Relaxed crystal structures

Ca3Ni4O8 (R-3m), relaxed in r2SCAN+U:
{"group": "R-3m", "cell": {"a": 6.169, "c": 15.494}, "sites": [["Ni", "3a", 0, 0, 0], ["Ni", "9e", 0.5, 0, 0], ["Ca", "9d", 0.5, 0, 0.5], ["O", "6c", 0, 0, 0.2595], ["O", "18h", 0.1521, -0.1521, 0.0662]]}

CaNi2O4 (Imma), relaxed in r2SCAN+U:
{"group": "Imma", "cell": {"a": 5.876, "b": 6.391, "c": 8.579}, "sites": [["Ni", "4a", 0, 0, 0], ["Ca", "4b", 0, 0, 0.5], ["Ni", "4c", 0.25, 0.25, 0.25], ["O", "8h", 0, 0.0584, 0.2393], ["O", "8i", 0.2308, 0.25, 0.0288]]}

CaNi2O4 (P21/m), relaxed in r2SCAN+U:
{"group": "P2_1/m", "cell": {"a": 5.064, "b": 5.727, "c": 5.661, "beta": 107.38}, "sites": [["Ca", "2e", 0.3205, 0.25, 0.5052], ["Ni", "2a", 0, 0, 0], ["Ni", "2e", 0.5103, 0.25, 0.021], ["O", "2e", 0.9166, 0.25, 0.1841], ["O", "2e", 0.0974, 0.25, 0.8233], ["O", "4f", 0.3736, 0.9959, 0.2035]]}

CaNi2O4 (Imma), relaxed in r2SCAN+U:
{"group": "Imma", "cell": {"a": 5.749, "b": 5.922, "c": 9.211}, "sites": [["Ni", "4a", 0, 0, 0], ["Ca", "4e", 0, 0.25, 0.6141], ["Ni", "4c", 0.25, 0.25, 0.25], ["O", "8h", 0, 0.0421, 0.2356], ["O", "8i", 0.2343, 0.25, 0.0463]]}

Ca2Ni3O6 (C2/m), relaxed in r2SCAN+U:
{"group": "C2/m", "cell": {"a": 5.318, "b": 8.87, "c": 5.484, "beta": 109.66}, "sites": [["Ni", "2b", 0, 0.5, 0], ["Ni", "4g", 0, 0.1624, 0], ["Ca", "4h", 0, 0.3252, 0.5], ["O", "4i", 0.269, 0, 0.2004], ["O", "8j", 0.2206, 0.3426, 0.2028]]}

Ca2Ni5O8 (C2/m), relaxed in r2SCAN+U:
{"group": "C2/m", "cell": {"a": 10.308, "b": 6.177, "c": 6.062, "beta": 123.15}, "sites": [["Ni", "2a", 0, 0, 0], ["Ni", "2b", 0, 0.5, 0], ["Ni", "4e", 0.25, 0.25, 0], ["Ni", "2c", 0, 0, 0.5], ["Ca", "4f", 0.25, 0.25, 0.5], ["O", "4i", 0.7471, 0, 0.2272], ["O", "4i", 0.2198, 0, 0.1993], ["O", "8j", 0.989, 0.2185, 0.2112]]}
